Relaxed point defects in Ca2MgO3 (P-3m1)

Each is one defect in a periodic cell, named by the atoms that it adds and removes. Nearby atoms may have rearranged, and its site needn't be the most stable one. Unless it was free, the lattice is the bulk crystal's, which may come from another functional.

Sr in place of one Mg atom (Ca18Mg8O27Sr), relaxed in r2SCAN:
54
Lattice="-9.7709 0 0 -4.8854 -8.4618 0 -4.8854 2.8206 7.999" pbc="T T T"
Mg -9.766 -5.641 -0.001
O -9.77 -7.523 1.16
O -12.892 -7.444 1.24
O -6.646 -7.447 1.243
O -11.4 -4.701 1.159
O -8.14 -4.702 1.159
O -4.885 -4.693 1.157
O -9.768 -2.036 1.241
O -6.504 -1.886 1.157
O -3.263 -1.886 1.157
Ca -11.373 -6.567 2.607
Ca -8.166 -6.568 2.607
Ca -14.656 -6.546 2.59
Ca -13.032 -3.759 2.572
Ca -9.77 -3.79 2.607
Ca -6.509 -3.759 2.573
Ca -11.43 -0.959 2.59
Ca -8.11 -0.959 2.59
Ca -4.885 -0.946 2.573
O -9.769 -0.001 3.924
O -13.036 -5.626 3.993
O -6.503 -5.625 3.993
O -11.417 -2.822 3.993
O -8.123 -2.822 3.993
O -4.884 -2.821 3.993
O -6.504 -0.017 3.993
O -3.265 -0.017 3.993
O -9.77 -5.642 4.063
Ca -14.654 -4.697 5.414
Ca -11.429 -4.684 5.396
Ca -8.11 -4.684 5.396
Ca -13.03 -1.884 5.414
Ca -9.769 -1.852 5.377
Ca -6.507 -1.884 5.414
Ca -11.373 0.925 5.378
Ca -8.167 0.925 5.378
Ca -4.884 0.902 5.396
O -9.771 -3.604 6.747
O -12.893 1.801 6.745
O -6.648 1.801 6.747
O -16.276 -3.758 6.829
O -13.035 -3.756 6.829
O -14.655 -0.951 6.828
O -11.398 -0.94 6.827
O -8.14 -0.942 6.827
O -9.77 1.881 6.827
Mg -16.218 -5.638 7.992
Sr -9.77 -5.642 7.992
Mg -11.427 -2.764 7.992
Mg -8.11 -2.765 7.994
Mg -12.995 -0.054 7.993
Mg -6.549 -0.055 7.992
Mg -9.773 0 7.986
Mg -8.205 2.818 7.994

Sr in place of one Mg atom (Ca18Mg8O27Sr, charge +2), loosely relaxed in r2SCAN:
54
Lattice="-9.7709 0 0 -4.8854 -8.4618 0 -4.8854 2.8206 7.999" pbc="T T T"
Mg -6.566 -5.569 0.017
Mg -4.879 -2.84 0.008
Mg -3.3 -0.002 0.001
Mg -8.138 -2.99 0.132
O -12.735 -8.025 0.63
O -11.444 -4.766 1.144
O -3.235 -1.876 1.143
O -9.722 -7.521 1.202
O -4.862 -4.768 1.153
O -8.157 -4.715 1.206
O -9.78 -2.049 1.238
O -6.409 -1.977 1.205
O -6.689 -7.417 1.326
Ca -8.114 -1.06 2.55
Ca -11.371 -6.581 2.579
Ca -13.039 -3.764 2.556
Ca -9.808 -3.801 2.632
Ca -6.498 -3.777 2.614
Ca -11.463 -0.967 2.641
Ca -4.85 -0.979 2.602
Ca -8.2 -6.551 2.67
Ca -14.79 -6.515 2.666
O -13.042 -5.673 3.903
O -9.798 0.018 3.906
O -6.54 -0.007 3.91
O -14.638 -2.821 4.002
O -11.439 -2.82 4.001
O -8.141 -2.821 4.002
O -9.798 -5.66 4.099
O -16.309 -5.633 4.092
O -13.044 0.032 4.098
Ca -8.201 0.91 5.33
Ca -5.019 0.872 5.337
Ca -14.617 -4.662 5.398
Ca -11.462 -4.672 5.361
Ca -13.037 -1.876 5.445
Ca -6.497 -1.864 5.388
Ca -9.808 -1.838 5.367
Ca -11.375 0.943 5.427
Ca -8.111 -4.584 5.452
O -6.693 1.774 6.68
O -16.179 -3.67 6.8
O -9.771 -3.588 6.765
O -14.632 -0.876 6.85
O -8.157 -0.923 6.795
O -9.721 1.882 6.799
O -13.003 -3.764 6.86
O -11.441 -0.876 6.857
O -12.737 2.349 7.363
Mg -8.142 -2.641 7.869
Mg -15.827 -5.635 7.996
Sr -10.059 -5.637 7.995
Mg -14.649 -2.798 7.995
Mg -6.567 -0.065 7.985

Sr in place of one Mg atom (Ca18Mg8O27Sr, charge -1, atomic moments summing to 0.5 μB), relaxed in r2SCAN:
54
Lattice="-9.7709 0 0 -4.8854 -8.4618 0 -4.8854 2.8206 7.999" pbc="T T T"
O -6.51 -1.885 1.15
O -9.777 -7.526 1.153
O -12.879 -7.422 1.212
O -6.672 -7.432 1.216
O -11.412 -4.695 1.151
O -8.144 -4.695 1.152
O -4.894 -4.682 1.154
O -9.783 -2.061 1.212
O -3.278 -1.885 1.153
Ca -14.657 -6.566 2.573
Ca -11.376 -6.568 2.607
Ca -8.17 -6.567 2.605
Ca -13.035 -3.758 2.58
Ca -9.772 -3.788 2.608
Ca -6.515 -3.757 2.579
Ca -11.414 -0.95 2.574
Ca -8.133 -0.947 2.577
Ca -4.891 -0.944 2.579
O -9.773 0 3.938
O -13.039 -5.63 3.987
O -9.773 -5.641 4.039
O -6.508 -5.628 3.989
O -11.417 -2.819 3.987
O -8.129 -2.822 3.99
O -4.888 -2.821 3.988
O -6.507 -0.011 3.99
O -3.267 -0.013 3.989
Ca -14.655 -4.696 5.399
Ca -11.412 -4.694 5.4
Ca -8.132 -4.692 5.403
Ca -13.032 -1.886 5.398
Ca -9.773 -1.852 5.367
Ca -6.511 -1.883 5.397
Ca -11.376 0.926 5.371
Ca -8.17 0.927 5.369
Ca -4.889 0.925 5.404
O -16.268 -3.757 6.824
O -13.036 -3.757 6.828
O -9.764 -3.578 6.766
O -14.652 -0.96 6.823
O -11.401 -0.945 6.825
O -8.135 -0.946 6.827
O -12.875 1.789 6.764
O -6.67 1.78 6.766
O -9.769 1.884 6.825
Mg -16.221 -5.636 7.987
Sr -9.773 -5.641 7.987
Mg -14.657 -2.818 7.993
Mg -11.429 -2.76 7.989
Mg -8.111 -2.763 7.989
Mg -12.999 -0.057 7.987
Mg -6.552 -0.056 7.988
Mg -9.775 -0.001 7.983
Mg -8.211 2.817 7.99
